Relaxed structures from a DFT study of these cases:
- an O vacancy near the interface of amorphous SiO2 on amorphous InGaZnO4
- an O vacancy with 2 N in place of 2 O beside it near the interface of amorphous SiO2 on amorphous InGaZnO4

They can include metastable forms and reference structures, such as a clean host or a free molecule. Learned potentials proposed many of the starting structures, and made any amorphous part.

A periodic cell (Ga20In20N2O147Si35Zn20, charge +3, net moment 1 μB), relaxed in r2SCAN:
244
Lattice="11 0 0 0 11 0 0 0 26.3236" pbc="T T T"
Si 9.332 10.123 0.109
O 7.634 10.008 0.237
O 4.673 10.299 0.353
O 9.811 0.562 0.544
O 6.779 1.934 0.454
O 1.629 7.479 0.543
Zn 8.874 2.154 0.643
Zn 0.506 5.826 0.581
O 4.701 3.743 0.673
Ga 6.308 0.203 0.776
O 2.114 2.54 0.807
O 1.96 10.407 0.829
In 5.488 5.806 0.912
O 9.606 6.012 1.083
O 6.782 7.435 1.148
O 10.065 9.038 1.102
Ga 0.933 8.829 1.848
Zn 3.056 3.973 1.938
In 8.741 7.615 1.976
In 1.764 1.042 2.187
O 9.217 3.229 2.218
O 1.156 4.843 2.238
Zn 4.549 9.602 2.52
O 6.098 0.012 2.568
O 4.381 5.549 2.686
O 2.623 8.603 2.849
Ga 10.808 3.727 2.919
O 10.919 7.612 3.112
O 0.661 10.403 3.22
O 3.446 0.107 3.27
O 6.162 3.061 3.311
Zn 7.961 2.543 3.438
O 3.294 2.748 3.424
O 0.655 2.218 3.609
Zn 3.699 7.163 3.635
O 8.23 8.757 3.699
Ga 5.616 4.72 3.833
In 5.005 1.425 3.911
O 7.099 5.846 3.885
Zn 0.842 6.077 3.882
Zn 7.383 10.473 3.967
O 5.141 8.455 4.061
Ga 2.235 9.988 4.158
O 8.598 0.98 4.362
O 10.428 4.665 4.527
Zn 6.839 7.64 4.718
In 10.67 0.748 4.836
In 10.029 8.411 4.836
O 2.469 6.334 4.913
Ga 2.467 2.402 5.018
O 6.072 0.169 5.324
In 8.507 5.171 5.274
O 1.837 0.717 5.465
O 4.883 4.907 5.528
O 2.783 9.188 5.702
O 4.254 2.203 5.837
Zn 4.96 9.513 5.802
O 7.357 3.449 5.864
O 8.677 7.18 5.928
O 10.83 9.944 5.923
O 0.282 7.153 6.127
O 1.876 3.725 6.215
Ga 3.161 5.116 6.205
Zn 10.884 3.722 6.382
In 7.888 1.441 6.46
O 10.086 1.96 6.509
Ga 1.996 7.694 6.456
O 6.19 8.112 6.668
Ga 5.64 3.707 6.79
O 8.26 10.492 7.099
O 9.489 4.968 7.219
Ga 4.523 1.142 7.337
In 1.99 10.651 7.286
O 3.221 6.58 7.379
Ga 10.071 6.809 7.498
O 4.326 10.345 7.538
Ga 7.522 8.914 7.663
Zn 10.034 10.037 7.736
O 6.018 2.066 7.796
Zn 5.316 6.736 7.752
O 3.937 4.105 7.892
O 6.452 5.06 7.938
O 1.689 8.731 8.149
O 2.88 1.404 8.273
Ga 2.39 3.174 8.399
Ga 8.09 4.263 8.355
O 9.169 8.203 8.405
O 8.328 2.405 8.546
O 0.351 0.159 8.575
O 0.56 3.409 8.615
Zn 10.276 1.82 8.663
O 0.495 6.349 8.815
O 4.561 7.771 9.297
In 2.463 7.125 9.379
O 6.916 9.371 9.362
Ga 10.926 4.826 9.611
In 4.887 9.845 9.588
Ga 6.773 1.861 9.677
Zn 4.772 4.236 9.765
O 9.075 4.965 9.754
Zn 0.974 9.626 9.878
O 5.212 0.858 10.091
O 3.016 3.254 10.262
O 6.444 3.581 10.424
O 2.913 10.188 10.444
In 8.429 8.731 10.619
O 10.174 9.906 10.629
In 3.13 1.232 10.67
O 3.764 5.748 10.716
O 9.857 2.06 10.825
O 6.824 6.705 10.879
Ga 5.074 7.053 10.959
O 1.61 8.1 11.121
O 7.761 1.251 11.234
Ga 8.22 5.638 11.237
O 0.539 4.858 11.36
Ga 10.504 0.475 11.521
O 1.197 1.206 11.669
Zn 2.562 4.502 11.729
O 9.312 7.083 11.687
O 4.76 8.597 11.93
Zn 10.35 3.479 12.178
In 0.329 6.907 12.257
In 7.194 2.983 12.418
O 8.625 4.423 12.52
O 7.586 9.252 12.535
In 2.82 9.384 12.527
O 3.501 0.641 12.804
Zn 7.906 0.153 12.993
O 5.294 2.579 13.049
O 2.132 6.454 13.241
O 9.898 10.856 13.199
Ga 5.821 9.076 13.41
Zn 8.579 7.847 13.541
Si 4.815 1.119 13.646
N 2.442 3.75 13.577
O 5.963 10.993 13.559
In 1.67 1.618 13.714
O 10.509 8.248 13.694
O 10.707 2.447 13.798
O 1.324 10.236 13.801
O 8.105 1.873 14.025
Si 10.784 9.792 14.09
Si 1.802 5.231 14.241
O 0.088 5.286 14.182
O 6.632 7.64 14.305
O 4.083 9.229 14.381
O 6.121 4.98 14.575
In 4.402 3.83 14.676
Si 9.44 2.32 14.828
O 8.535 6.226 14.965
O 4.288 1.677 15.107
Si 6.833 6.283 15.193
Si 9.83 5.244 15.273
O 9.2 3.793 15.456
N 2.892 5.334 15.574
O 10.222 9.866 15.608
O 2.15 1.703 15.79
Si 4.094 9.495 15.996
O 9.853 1.371 16.066
O 5.396 10.382 16.319
O 7.867 10.767 16.538
O 10.625 5.734 16.554
O 2.778 10.252 16.565
Si 9.471 10.89 16.608
O 6.45 6.569 16.749
O 4.289 8.104 16.768
O 4.199 3.651 17.024
Si 2.471 0.747 17.109
Si 3.223 4.991 17.243
Si 6.468 0.117 17.261
O 6.168 1.728 17.321
Si 5.247 7.181 17.683
O 1.788 4.787 17.947
O 1.167 0.872 18.02
O 3.687 1.307 18.013
Si 4.845 2.424 17.958
Si 0.268 5.414 17.976
O 4.201 5.981 18.058
O 9.945 10.594 18.116
O 0.304 6.885 18.612
O 10.332 4.359 18.719
O 6.417 10.543 18.77
Si 10.922 0.535 18.998
O 5.869 7.965 18.97
O 10.047 1.837 19.365
O 5.216 3.064 19.382
O 2.467 7.84 19.759
Si 5.83 9.421 19.772
Si 10.247 3.32 19.946
Si 0.996 7.221 20.012
O 4.264 9.683 20.097
O 0.475 10.85 20.331
O 3.068 4.003 20.503
Si 4.652 3.802 20.707
O 0.622 3.3 20.794
O 8.994 3.804 20.848
O 1.121 5.848 20.83
O 0.105 8.294 20.803
O 5.297 5.279 20.888
Si 3.306 8.654 20.884
Si 1.694 4.405 21.239
O 6.562 9.549 21.211
Si 0.668 9.683 21.422
O 4.129 7.57 21.77
O 2.243 9.487 21.78
O 4.943 2.928 22.027
Si 5.076 6.31 22.122
Si 8.776 3.838 22.442
O 6.537 6.866 22.486
O 10.83 9.976 22.75
Si 6.679 10.249 22.699
O 5.995 0.72 22.772
O 7.478 2.967 22.804
O 1.936 4.51 22.826
O 8.974 8.014 22.85
O 8.268 10.538 22.914
Si 6.024 2.302 23.051
O 10.156 3.331 23.105
O 8.6 5.352 23.064
Si 7.946 6.838 23.241
O 4.405 5.458 23.356
Si 9.42 9.509 23.358
O 6.081 9.332 23.878
Si 2.955 5.004 23.963
O 5.605 2.661 24.588
Si 10.616 3.427 24.654
O 2.427 6.349 24.719
O 0.776 2.327 24.881
O 3.012 3.705 24.948
O 7.706 6.933 24.856
O 9.613 9.544 24.955
O 2.892 9.092 25.134
O 10.963 4.929 25.21
O 3.024 0.918 25.262
O 9.188 3.192 25.427
Si 2.265 2.366 25.514
In 8.754 5.275 25.711
Si 2.824 7.561 25.725
In 6.321 8.414 25.652
Si 3.122 10.457 26
Si 5.93 3.183 26.086
O 6.84 4.552 26.141
O 4.387 7.282 26.195

A periodic cell (Ga20In20N2O147Si35Zn20, charge +4), relaxed in r2SCAN:
244
Lattice="11 0 0 0 11 0 0 0 26.3236" pbc="T T T"
Si 9.32 10.127 0.132
O 7.646 10.069 0.194
O 6.68 1.911 0.378
O 4.575 10.317 0.374
Zn 0.514 5.759 0.531
O 9.836 0.592 0.65
O 1.617 7.426 0.56
Ga 6.228 0.187 0.731
Zn 8.671 2.171 0.705
O 4.579 3.72 0.701
O 1.796 10.35 0.722
O 1.979 2.406 0.774
In 5.43 5.797 0.97
O 9.626 5.967 1.113
O 10.019 9.04 1.125
O 6.813 7.403 1.151
In 0.757 0.92 1.647
Ga 0.927 8.759 1.852
Zn 2.909 3.679 1.996
In 8.764 7.557 2.024
O 9.026 3.261 2.229
O 1.082 4.772 2.195
Zn 4.517 9.711 2.494
O 6.152 10.985 2.519
O 4.428 5.636 2.747
O 2.624 8.704 2.766
Ga 10.638 3.765 2.89
O 10.889 7.609 3.125
O 6.11 3.041 3.21
O 0.585 10.372 3.155
O 3.527 0.235 3.29
O 0.455 2.157 3.313
Zn 3.656 7.245 3.529
Zn 7.931 2.656 3.67
O 3.421 3.152 3.761
Zn 0.785 6.023 3.774
O 8.214 8.62 3.775
Ga 5.537 4.649 3.86
Zn 7.438 10.403 3.865
In 5.085 1.408 3.954
O 5.086 8.515 4.006
Ga 2.251 10.163 4.024
O 7.074 5.76 4.069
O 8.632 0.906 4.306
O 10.317 4.724 4.508
Zn 6.668 7.574 4.611
In 10.7 0.75 4.737
O 2.407 6.372 4.777
In 10.017 8.338 4.913
Ga 2.659 2.363 5.18
O 6.183 0.091 5.266
O 1.817 0.768 5.406
O 7.381 3.237 5.641
O 4.892 4.872 5.61
O 2.675 9.22 5.572
In 8.314 5.174 5.654
Zn 5.001 9.524 5.753
O 10.766 9.965 5.889
O 4.356 2.098 6.034
Ga 3.112 5.144 5.957
Zn 10.919 3.822 6.191
O 0.279 7.11 6.186
O 8.665 7.244 6.246
In 7.936 1.251 6.372
O 10.234 2.023 6.353
O 1.978 3.71 6.388
Ga 1.999 7.706 6.373
O 6.118 7.988 6.594
Ga 5.673 3.55 6.769
In 2.039 10.618 7.176
O 3.154 6.466 7.272
O 8.194 10.383 7.292
O 9.64 4.874 7.351
Ga 7.639 8.598 7.537
O 4.268 10.266 7.455
O 6.768 4.939 7.634
Zn 5.283 6.525 7.622
Ga 10.13 6.777 7.625
Ga 4.626 1.062 7.668
O 6.266 1.896 7.69
Zn 10.052 9.982 7.726
O 4.257 4.03 8.142
O 1.76 8.696 8.108
O 2.875 1.386 8.339
Zn 10.547 1.815 8.312
Ga 2.593 3.211 8.401
O 0.439 0.103 8.488
O 8.607 2.155 8.462
O 9.329 8.246 8.524
Ga 8.055 3.954 8.592
O 0.788 3.316 8.913
O 0.438 6.288 8.976
In 2.411 7.045 9.283
O 4.543 7.525 9.256
O 6.836 8.902 9.268
In 4.868 9.599 9.428
Ga 6.996 1.395 9.468
Ga 10.823 4.695 9.61
O 5.19 0.686 9.664
O 9.014 4.913 9.845
Zn 1.058 9.696 9.843
Zn 5.079 4.062 9.993
O 6.819 3.197 10.074
O 3.321 3.136 10.426
In 8.407 9.249 10.523
O 3.045 10.039 10.564
In 3.159 1.093 10.69
O 10.299 10.049 10.674
O 3.367 5.847 10.827
O 6.233 5.642 10.933
O 7.746 0.552 10.963
Ga 4.914 6.854 10.969
O 1.52 8.106 11.004
O 9.734 2.341 11.199
Zn 2.271 4.394 11.283
Ga 8.034 5.613 11.266
O 0.475 4.969 11.443
Ga 10.458 0.696 11.488
O 8.972 7.181 11.532
O 1.241 1.166 11.707
In 0.038 7.069 11.882
In 7.712 2.644 11.975
O 4.747 8.31 12.058
Zn 10.363 3.686 12.444
O 7.494 9.205 12.449
O 8.521 4.497 12.623
In 2.77 8.998 12.573
O 3.596 0.912 12.818
O 5.71 2.611 12.816
Zn 7.935 0.047 13.041
O 9.942 10.887 13.196
O 1.91 7.082 13.438
Zn 8.482 7.87 13.432
Ga 5.792 9.092 13.412
O 5.993 10.971 13.435
Si 5.028 1.255 13.51
O 10.379 8.212 13.554
In 1.651 1.196 13.787
O 1.313 10.038 13.797
O 8.255 1.839 13.942
O 10.906 2.523 13.917
Si 10.723 9.722 14.036
O 0.009 5.403 14.14
Si 1.55 5.881 14.354
O 4.099 9.255 14.402
O 6.8 7.942 14.542
N 2.935 4.723 14.581
Si 9.555 2.286 14.815
In 5.332 3.656 14.761
O 6.014 5.468 14.766
O 4.764 1.786 15.015
O 8.573 6.294 15.197
Si 9.799 5.238 15.337
O 9.206 3.77 15.432
Si 6.939 6.594 15.429
N 2.709 5.425 15.621
O 10.146 9.779 15.553
O 2.058 1.804 15.668
Si 4.107 9.608 16.006
O 9.883 1.313 16.052
O 5.425 10.463 16.344
O 10.811 5.623 16.507
O 2.785 10.395 16.49
Si 9.499 10.838 16.609
O 7.891 10.767 16.664
O 4.284 8.222 16.832
Si 2.424 0.926 16.964
O 4.387 3.794 16.952
O 6.565 6.834 16.979
Si 6.48 0.174 17.323
Si 3.396 5.032 17.345
O 6.241 1.805 17.369
Si 5.263 7.376 17.805
O 3.674 1.477 17.866
Si 4.89 2.495 17.94
O 1.919 4.752 17.875
O 1.217 0.972 18.018
Si 0.377 5.364 17.985
O 4.268 6.101 18.113
O 10.076 10.539 18.076
O 0.429 6.858 18.552
O 10.438 4.312 18.706
O 6.319 10.661 18.85
Si 0.001 0.536 18.963
O 5.801 8.106 19.133
O 10.06 1.796 19.353
O 5.181 3.164 19.364
O 2.491 7.84 19.83
Si 10.268 3.271 19.943
Si 5.763 9.569 19.906
Si 1.003 7.233 20.009
O 4.198 9.782 20.262
O 0.562 10.848 20.292
O 3.042 4.097 20.473
Si 4.618 3.86 20.716
O 0.068 8.309 20.739
O 0.625 3.275 20.821
O 8.989 3.772 20.793
O 1.044 5.841 20.809
O 5.289 5.319 20.938
Si 3.275 8.675 20.99
Si 1.663 4.421 21.246
O 6.541 9.666 21.312
Si 0.628 9.69 21.399
O 4.109 7.593 21.86
O 2.16 9.436 21.876
O 4.859 2.931 22.002
Si 5.06 6.331 22.19
Si 8.728 3.868 22.383
O 6.507 6.912 22.569
O 10.739 10.048 22.67
O 7.384 3.068 22.756
O 1.914 4.531 22.822
Si 6.632 10.324 22.819
O 5.938 0.784 22.875
O 8.621 5.408 22.924
O 8.93 8.091 22.902
Si 5.952 2.377 23.061
O 10.058 3.299 23.098
O 8.211 10.618 23.062
Si 7.958 6.851 23.247
O 4.384 5.442 23.396
Si 9.392 9.582 23.392
Si 2.927 4.982 23.983
O 6.025 9.383 23.975
O 5.514 2.782 24.573
Si 10.525 3.377 24.643
O 2.394 6.312 24.754
O 0.692 2.273 24.853
O 2.933 3.665 24.942
O 7.747 6.881 24.871
O 9.715 9.657 24.974
O 2.874 9.05 25.13
O 2.951 0.878 25.205
O 10.88 4.878 25.193
Si 2.193 2.319 25.478
O 9.121 3.127 25.454
Si 2.814 7.533 25.74
In 6.336 8.351 25.667
In 8.699 5.217 25.795
Si 3.045 10.437 25.982
Si 5.816 3.197 26.106
O 6.764 4.539 26.215
O 4.383 7.262 26.198

A periodic cell (Ga20In20N2O147Si35Zn20, charge +4), relaxed in r2SCAN:
244
Lattice="11 0 0 0 11 0 0 0 26.3236" pbc="T T T"
Si 9.322 10.132 0.129
O 7.649 10.082 0.188
O 6.662 1.916 0.351
O 4.559 10.339 0.36
Zn 0.505 5.758 0.522
O 9.842 0.604 0.62
Zn 8.675 2.186 0.639
O 4.541 3.735 0.636
O 1.602 7.435 0.564
Ga 6.219 0.193 0.721
O 1.923 2.445 0.706
O 1.794 10.363 0.722
In 5.412 5.814 0.979
O 9.622 5.979 1.1
O 10.011 9.054 1.14
O 6.807 7.416 1.153
In 0.756 0.931 1.639
Ga 0.913 8.76 1.866
Zn 2.891 3.67 1.966
In 8.761 7.56 2.028
O 9.034 3.24 2.192
O 1.07 4.775 2.193
Zn 4.5 9.702 2.49
O 6.14 10.977 2.508
O 4.408 5.624 2.748
O 2.607 8.693 2.78
Ga 10.631 3.759 2.883
O 10.873 7.6 3.133
O 6.104 3.033 3.189
O 0.577 10.373 3.151
O 3.516 0.214 3.298
O 0.456 2.154 3.314
Zn 3.633 7.231 3.549
Zn 7.924 2.638 3.635
O 3.415 3.105 3.72
Zn 0.773 6.014 3.792
O 8.2 8.613 3.782
In 5.073 1.401 3.943
Ga 5.521 4.632 3.857
Zn 7.424 10.398 3.862
O 5.07 8.503 4.001
Ga 2.235 10.154 4.042
O 7.057 5.747 4.071
O 8.622 0.902 4.295
O 10.3 4.703 4.508
Zn 6.65 7.561 4.606
In 10.688 0.742 4.737
O 2.397 6.352 4.801
In 10.004 8.335 4.922
Ga 2.643 2.351 5.159
O 6.168 0.084 5.26
O 1.805 0.753 5.409
O 7.353 3.22 5.636
O 4.87 4.844 5.603
O 2.657 9.203 5.592
In 8.292 5.155 5.656
Zn 4.987 9.512 5.748
O 10.784 9.953 5.891
O 4.34 2.081 6.021
Ga 3.1 5.127 5.993
Zn 10.899 3.793 6.2
O 0.27 7.109 6.186
O 8.654 7.232 6.254
In 7.919 1.242 6.373
O 10.202 1.995 6.365
O 1.955 3.688 6.367
Ga 1.991 7.689 6.404
O 6.1 7.969 6.59
Ga 5.651 3.53 6.768
O 8.209 10.342 7.22
In 2.007 10.597 7.192
O 9.613 4.857 7.346
O 3.16 6.46 7.296
Ga 7.63 8.582 7.515
O 4.262 10.24 7.455
O 6.74 4.925 7.639
Zn 5.277 6.518 7.639
Ga 10.128 6.748 7.622
Ga 4.604 1.039 7.651
O 6.238 1.876 7.7
Zn 10.047 9.968 7.724
O 4.217 4.004 8.13
O 1.758 8.672 8.158
O 2.857 1.343 8.329
Zn 10.511 1.78 8.334
Ga 2.569 3.162 8.415
O 0.418 0.071 8.52
O 8.572 2.139 8.479
O 9.327 8.219 8.532
Ga 8.027 3.946 8.611
O 0.76 3.28 8.887
O 0.468 6.237 8.92
O 6.847 8.92 9.249
In 2.409 7.008 9.329
O 4.544 7.511 9.294
In 4.858 9.582 9.424
Ga 6.951 1.405 9.499
Ga 10.831 4.677 9.603
O 5.162 0.661 9.677
O 9.019 4.89 9.854
Zn 1.06 9.629 9.905
Zn 5.032 4.07 9.99
O 6.781 3.217 10.083
O 3.298 3.071 10.414
In 8.463 9.105 10.494
O 3.027 9.972 10.603
In 3.155 1.03 10.718
O 10.297 10.022 10.707
O 3.438 5.75 10.811
O 7.695 0.625 11.023
O 6.28 5.667 10.961
Ga 4.934 6.838 11.001
O 1.524 7.99 11.117
O 9.745 2.314 11.202
Zn 2.289 4.339 11.305
Ga 8.071 5.599 11.291
O 0.503 4.915 11.406
Ga 10.46 0.671 11.515
O 9.039 7.149 11.561
O 1.243 1.139 11.74
In 7.712 2.648 11.991
In 0.092 6.941 12.109
O 4.701 8.225 12.159
Zn 10.401 3.641 12.432
O 7.435 9.186 12.377
O 8.546 4.483 12.658
In 2.739 8.89 12.688
O 3.614 0.895 12.846
O 5.707 2.606 12.852
Zn 7.921 0.035 12.994
O 9.919 10.876 13.235
Zn 8.46 7.915 13.385
Ga 5.784 9.073 13.437
Si 5.04 1.24 13.55
O 6.007 10.951 13.496
O 10.325 8.225 13.62
In 1.676 1.181 13.812
O 1.773 7.07 13.755
O 1.303 10.028 13.826
O 10.928 2.509 13.938
O 10.882 5.409 13.948
O 8.27 1.849 13.963
Si 10.714 9.725 14.082
O 6.852 7.909 14.534
O 4.119 9.232 14.469
N 2.835 4.737 14.715
Si 1.362 5.872 14.709
Si 9.575 2.267 14.83
In 5.267 3.673 14.751
O 6.089 5.433 14.874
O 4.766 1.78 15.049
Si 9.8 5.208 15.207
O 8.636 6.295 15.358
O 9.277 3.755 15.506
Si 6.988 6.599 15.486
O 10.202 9.784 15.62
O 2.063 1.798 15.696
N 2.823 5.511 15.725
O 9.903 1.313 16.078
Si 4.129 9.6 16.068
O 0.223 5.577 16.161
O 5.45 10.452 16.405
O 2.81 10.399 16.535
Si 9.527 10.844 16.646
O 7.922 10.742 16.674
O 4.301 8.225 16.917
Si 2.46 0.936 16.991
O 4.497 3.808 16.965
O 6.629 6.924 17.02
Si 6.528 0.172 17.349
O 6.302 1.801 17.385
Si 3.555 5.072 17.368
Si 0.555 5.411 17.833
O 3.719 1.501 17.868
Si 4.954 2.496 17.948
O 2.062 4.776 17.897
Si 5.33 7.417 17.87
O 1.272 0.983 18.069
O 10.09 10.593 18.128
O 4.406 6.1 18.206
O 0.515 6.939 18.297
O 10.475 4.441 18.47
O 6.401 10.694 18.89
Si 0.001 0.636 18.973
O 10.077 1.946 19.221
O 5.865 8.148 19.195
O 5.218 3.168 19.376
O 2.522 7.985 19.64
Si 10.287 3.433 19.774
Si 1.038 7.363 19.785
Si 5.821 9.619 19.945
O 4.249 9.854 20.259
O 0.471 0.023 20.375
O 3.094 4.193 20.466
O 0.072 8.427 20.494
O 0.643 3.448 20.645
O 1.103 5.975 20.595
Si 4.657 3.888 20.714
O 9.034 3.937 20.658
O 5.374 5.324 20.94
Si 3.28 8.727 20.884
Si 1.68 4.569 21.141
Si 0.602 9.736 21.325
O 6.575 9.711 21.357
O 4.059 7.582 21.724
O 2.139 9.453 21.763
O 4.848 2.945 21.996
Si 5.036 6.365 22.144
Si 8.733 3.939 22.255
O 7.407 3.087 22.58
O 6.439 6.996 22.591
O 1.832 4.703 22.73
O 10.755 9.95 22.654
O 8.561 5.455 22.827
O 5.973 0.832 22.907
O 8.887 8.108 22.893
Si 6.664 10.373 22.859
Si 5.991 2.43 23.022
O 10.054 3.377 22.999
O 8.249 10.653 23.097
Si 7.908 6.876 23.227
O 4.325 5.484 23.331
Si 9.398 9.573 23.4
Si 2.873 5.02 23.921
O 6.039 9.441 24.011
O 5.604 2.9 24.527
Si 10.487 3.398 24.561
O 0.648 2.284 24.768
O 2.888 3.652 24.808
O 2.375 6.312 24.773
O 7.718 6.865 24.853
O 9.732 9.632 24.981
O 2.857 9.057 25.125
O 2.914 0.885 25.175
O 10.848 4.88 25.169
Si 2.146 2.329 25.409
O 9.072 3.129 25.355
Si 2.799 7.544 25.747
In 6.334 8.358 25.672
In 8.69 5.222 25.79
Si 3.03 10.451 25.969
Si 5.821 3.224 26.095
O 4.372 7.277 26.199
O 6.781 4.548 26.295

A periodic cell (Ga20In20N2O147Si35Zn20, charge +4), relaxed in r2SCAN:
244
Lattice="11 0 0 0 11 0 0 0 26.3236" pbc="T T T"
Si 9.318 10.127 0.107
O 7.623 10.013 0.196
O 4.677 10.304 0.222
O 6.729 1.936 0.435
O 9.784 0.584 0.484
Zn 0.488 5.817 0.501
O 1.567 7.502 0.514
Zn 8.847 2.177 0.563
O 4.642 3.791 0.587
Ga 6.272 0.2 0.716
O 2.138 2.542 0.721
O 1.999 10.429 0.808
In 5.43 5.832 0.913
O 9.597 6.038 1.008
O 6.7 7.48 1.156
O 10.016 9.078 1.166
Ga 0.905 8.821 1.823
Zn 3.037 3.919 1.929
In 8.688 7.593 1.911
O 9.114 3.28 2.136
In 1.849 1.059 2.161
O 1.112 4.801 2.162
Zn 4.564 9.511 2.522
O 6.054 10.903 2.499
O 4.328 5.49 2.687
Ga 10.731 3.699 2.83
O 2.674 8.545 2.787
O 10.946 7.593 3.103
O 6.035 2.957 3.197
O 0.696 10.334 3.169
O 3.474 0.034 3.301
O 0.549 2.154 3.414
Zn 7.883 2.578 3.379
O 3.208 2.652 3.454
Zn 3.673 7.099 3.644
O 8.176 8.604 3.684
Ga 5.573 4.618 3.795
Zn 0.839 6.018 3.754
Zn 7.434 10.368 3.779
O 7.031 5.744 3.935
In 5.028 1.307 3.966
O 5.1 8.375 4.147
Ga 2.249 9.893 4.101
O 8.572 0.931 4.174
O 10.382 4.661 4.464
In 10.645 0.673 4.612
Zn 6.805 7.534 4.755
In 9.976 8.263 4.821
O 2.399 6.267 4.897
Ga 2.515 2.262 5.112
O 6.226 0.015 5.245
O 1.721 0.628 5.433
In 8.43 5.056 5.367
O 4.796 4.707 5.49
O 7.334 3.281 5.607
O 2.585 9.107 5.694
Zn 5.047 9.476 5.814
O 10.26 10.002 5.828
O 4.211 1.967 5.922
O 8.635 7.044 5.955
Ga 3.108 5.039 6.129
In 7.942 1.289 6.241
Zn 10.875 3.752 6.195
O 0.22 7.157 6.215
O 10.164 1.953 6.26
O 1.892 3.619 6.309
Ga 1.958 7.588 6.484
Ga 5.67 3.566 6.72
O 6.168 8.034 6.777
In 1.99 10.573 7.244
O 9.518 4.843 7.338
O 3.127 6.407 7.394
O 6.172 1.876 7.504
Ga 9.965 6.744 7.524
O 4.238 10.217 7.465
Ga 4.527 1.045 7.616
O 6.579 4.97 7.704
Zn 9.885 10.011 7.714
Zn 5.308 6.551 7.793
O 7.903 10.67 7.755
Ga 7.431 8.815 7.861
O 4.106 3.949 8.018
Zn 10.488 1.781 8.245
O 1.733 8.677 8.232
O 8.593 2.235 8.341
O 2.787 1.313 8.352
Ga 2.488 3.123 8.445
O 9.161 8.253 8.355
O 0.315 0.036 8.497
Ga 8.003 4.018 8.511
O 0.678 3.314 8.859
O 0.312 6.297 8.932
Ga 7.043 1.21 9.1
O 4.455 7.531 9.35
In 2.3 6.994 9.398
In 4.737 9.608 9.52
O 5.136 0.683 9.58
Ga 10.755 4.711 9.625
O 6.739 8.853 9.599
O 6.754 3.111 9.824
Zn 5.051 3.982 9.885
O 8.931 4.824 9.936
Zn 1.003 9.645 9.923
O 3.256 3.14 10.374
O 7.743 0.514 10.677
In 8.327 9.48 10.748
O 2.971 10.063 10.72
In 3.21 1.112 10.821
O 6.155 5.58 10.937
O 3.283 5.858 10.947
O 10.323 10.034 10.873
Ga 4.863 6.827 11.046
O 1.444 8.04 11.148
O 9.796 2.285 11.31
Ga 7.941 5.556 11.348
Zn 2.239 4.355 11.377
O 0.412 4.916 11.441
In 7.753 2.444 11.535
Ga 10.565 0.675 11.676
O 8.896 7.075 11.759
O 1.291 1.289 11.868
In 10.996 6.998 12.132
O 4.737 8.302 12.135
O 5.94 2.518 12.531
Zn 10.298 3.693 12.541
O 8.255 4.29 12.696
In 2.708 8.862 12.729
O 7.546 9.409 12.691
O 3.66 1.2 12.954
O 9.921 0.025 13.407
Zn 8.443 7.922 13.526
Ga 5.756 9.156 13.481
O 5.949 0.051 13.556
Si 5.145 1.473 13.55
Zn 7.912 0.119 13.674
O 1.719 7.092 13.74
O 10.316 8.351 13.651
O 1.328 10.131 13.817
In 1.762 1.32 13.937
O 10.75 5.508 13.967
O 10.946 2.649 14.083
O 8.276 1.994 14.245
Si 10.762 9.816 14.154
In 6.757 3.558 14.332
O 4.072 9.24 14.463
N 2.495 4.538 14.646
O 6.736 7.891 14.554
Si 1.32 5.881 14.685
O 5.26 2.259 14.931
Si 9.66 2.397 15.032
O 6.226 5.333 15.053
Si 9.796 5.366 15.311
O 8.647 6.464 15.414
O 9.222 3.909 15.606
N 2.767 5.339 15.607
Si 6.965 6.638 15.563
O 10.331 9.889 15.717
O 2.144 1.784 15.845
Si 4.122 9.612 16.067
O 0.22 5.682 16.181
O 9.975 1.421 16.251
O 5.439 10.52 16.279
O 7.953 10.789 16.481
O 2.792 10.357 16.574
Si 9.559 10.911 16.712
O 4.347 8.278 16.934
Si 2.489 0.875 17.123
O 4.445 3.66 17.068
O 6.648 6.996 17.088
Si 3.546 4.939 17.243
Si 6.553 0.134 17.266
O 6.35 1.735 17.447
O 2.045 4.761 17.846
Si 0.598 5.476 17.856
Si 5.284 7.378 17.891
O 3.793 1.347 17.978
Si 4.982 2.429 17.994
O 4.345 6.058 18.038
O 1.275 0.884 18.176
O 9.975 10.663 18.232
O 0.599 7.012 18.292
O 10.465 4.547 18.481
O 6.521 10.465 18.729
Si 10.956 0.673 19.065
O 10.089 2.035 19.227
O 5.769 8.031 19.279
O 5.319 3.047 19.445
O 2.614 8.095 19.611
Si 10.29 3.527 19.78
Si 1.16 7.416 19.77
Si 5.894 9.553 19.907
O 4.36 9.929 20.277
O 3.117 4.031 20.431
O 0.343 0.066 20.491
O 1.292 6 20.522
O 0.174 8.435 20.519
O 0.646 3.516 20.636
Si 4.693 3.831 20.709
O 9.06 4.045 20.691
O 5.292 5.332 20.872
Si 3.356 8.819 20.878
Si 1.76 4.567 21.103
O 6.716 9.71 21.272
Si 0.64 9.753 21.375
O 4.08 7.641 21.729
O 2.213 9.575 21.729
O 4.916 2.987 22.056
Si 5.042 6.387 22.084
Si 8.794 3.944 22.294
O 6.496 6.959 22.44
O 7.498 3.039 22.565
O 1.909 4.733 22.689
O 10.844 9.847 22.747
O 6.054 0.813 22.843
O 8.922 8.049 22.848
Si 6.746 10.352 22.788
Si 6.077 2.406 23.018
O 10.152 3.398 22.979
O 8.562 5.41 22.995
O 8.327 10.609 23.08
Si 7.886 6.879 23.22
O 4.379 5.546 23.326
Si 9.437 9.492 23.414
Si 2.927 5.055 23.897
O 6.075 9.389 23.88
O 5.735 2.845 24.544
Si 10.566 3.432 24.552
O 2.385 6.339 24.74
O 0.73 2.341 24.809
O 2.968 3.687 24.779
O 7.621 6.921 24.833
O 9.681 9.462 25.003
O 10.909 4.925 25.142
O 2.841 9.095 25.085
O 2.984 0.919 25.166
O 9.124 3.182 25.298
Si 2.234 2.371 25.422
In 6.252 8.44 25.643
In 8.725 5.272 25.654
Si 2.776 7.58 25.709
Si 3.11 10.472 25.928
Si 5.938 3.233 26.096
O 4.333 7.308 26.197
O 6.875 4.568 26.297
